Computed properties of MgCdAt4 (P2221)

This crystal was modelled from ZnAt2 (I-42d; itself a constructed crystal) by replacing Zn by Mg, then making a 2 + 2 superlattice of Mg and Cd (001) planes.

Structure relaxed by HSE06 in a DFT program. Relaxed separately: r2SCAN and the machine-learned potential PET-MAD-S 1.6.

Computing times, on virtual CPUs of a shared Intel Xeon server
Method | k-points | One run
HSE06 | 4×4×2 | 2.9 min on 12 CPUs
r2SCAN | 4×4×2 | 3.1 min on 2 CPUs
DSH | 2×2×1 | 2.3 min on 4 CPUs
PET-MAD-S 1.6 | n/a | under 1 s on 1 CPU
One run is the wall time to compute the 12-atom cell from scratch, at fixed geometry with those k-points, plus any analysis of its bands, orbitals and charges, which differs between methods. One run of DSH leaves out the run for its permittivity.

Spin-orbit coupling splits the 6p bands of At by 2 eV or more, so the gaps, masses and densities of states of a method without it are rough.

The crystal is orthorhombic (P2221). Its primitive cell in POSCAR format:
MgCdAt4
1.0
6.8915 0 0
0 6.881 0
0 0 12.292
Cd Mg At
2 2 8
Direct
0 0.5 0.2481
0.5 0.5 0.5019
0.5 0 0.7519
0 0 0.9981
0.25 0.247 0.375
0.75 0.7551 0.875
0.7512 0.2459 0.1208
0.2512 0.7541 0.6292
0.75 0.753 0.375
0.25 0.2449 0.875
0.2488 0.7541 0.1208
0.7488 0.2459 0.6292

Mg has 4 At at 2.84 to 2.85 Å; Cd has 4 At at 2.90 to 2.91 Å.

Property | HSE06 | r2SCAN | PET-MAD-S 1.6
Band gap (eV) | 2.92 | 2.39 | n/a
Formation energy (eV/atom) | −1.123 | −1.028 | −0.890
Volume per atom (Å³) | 48.57 | 46.24 | 44.16
Bulk modulus (GPa) | n/a | n/a | 10
Harmonic-mean electron mass (m_e) | n/a | 0.257 | n/a
Harmonic-mean hole mass (m_e) | n/a | 0.64 | n/a

In HSE06 the gap is direct in this ordered cell. The hybrid DSH in a DFT program disagrees on the band gap, giving 3.81 eV.

At 0 K, PET-MAD-S 1.6 finds no imaginary vibration in a supercell of 48 atoms.